Relaxed crystal structures

U3BN3 (P2/m), relaxed in r2SCAN:
{"group": "P2/m", "cell": {"a": 3.642, "b": 3.468, "c": 7.445, "beta": 92.18}, "sites": [["U", "1a", 0, 0, 0], ["U", "2n", 0.4861, 0.5, 0.3247], ["B", "1c", 0, 0, 0.5], ["N", "1e", 0.5, 0.5, 0], ["N", "2m", 0.0187, 0, 0.6937]]}

U4BN3 (Pm-3m), relaxed in r2SCAN:
{"group": "Pm-3m", "cell": {"a": 4.974}, "sites": [["U", "1a", 0, 0, 0], ["U", "3c", 0, 0.5, 0.5], ["B", "1b", 0.5, 0.5, 0.5], ["N", "3d", 0.5, 0, 0]]}
